RbLiHgTe2 (I-4m2)

RbLiHgTe2 was modelled from CsLiHgTe2 (I-4m2; itself a constructed crystal) by replacing Cs by Rb.

How was it computed?
PBEsol: plane-wave DFT (GPAW), gave the structure
HSE06: hybrid DFT (our DFT code), relaxed for itself
PET-MAD-S 1.6: machine-learned potential, relaxed for itself

Computing times, on virtual CPUs of a shared AMD EPYC server
Method | k-points | One run
PBEsol (GPAW) | 5×5×5 | not given
r2SCAN (our DFT code) | 5×5×5 | 14 s on 1 CPU
MS0 (VASP) | 5×5×5 | not given
LC-ωPBE (our DFT code) | 4×4×4 | 2.2 min on 1 CPU
HSE06 (our DFT code) | 4×4×4 | 83 s on 1 CPU
PET-MAD-S 1.6 | n/a | under 1 s on 1 CPU
One run is the wall time to compute the 5-atom cell from scratch, at fixed geometry with those k-points, plus any analysis of its bands, orbitals and charges, which differs between methods. Semilocal runs correct the energies, forces and stresses of LC-ωPBE (our DFT code) and HSE06 (our DFT code) for a coarse k-mesh, and a single run's time leaves them out.

Spin-orbit coupling is left out of the properties listed below, though the crystal holds Hg and Te. The HSE06 k-mesh is coarse, which can put its gap about 0.05 eV off.

Where are the atoms?
The crystal is tetragonal (I-4m2). Its primitive cell in JSON:
{"lattice_angstrom": [[0.0, -4.5488, 0.0], [-4.5488, 0.0, 0.0], [2.2744, -2.2744, -7.5268]], "species": ["Li", "Te", "Te", "Rb", "Hg"], "fractional": [[0.25, 0.25, 0.5], [0.365, 0.635, 0.2701], [0.635, 0.365, 0.7299], [0.0, 0.0, 0.0], [0.75, 0.75, 0.5]]}

What is known of its stability?
At 0 K, PBEsol finds no imaginary vibration at the zone centre.

What does the calculation predict?
Property | Method and value
Band gap (eV) | PBEsol gives 0.63, HSE06 gives 1.41
Formation energy (eV/atom) | PBEsol gives −0.758, HSE06 gives −0.881, PET-MAD-S 1.6 gives −0.897
Volume per atom (Å³) | PBEsol gives 31.15, HSE06 gives 32.70, PET-MAD-S 1.6 gives 32.54
Bulk modulus (GPa) | PBEsol gives 21, PET-MAD-S 1.6 gives 19

In PBEsol the gap is direct; the valence edge is mainly Te p; the conduction edge is mainly Hg s, Te s and Te p. LC-ωPBE typically makes a semiconductor's gap 4.5 eV too wide. The hybrid LC-ωPBE in our DFT code disagrees on the band gap, giving 5.83 eV.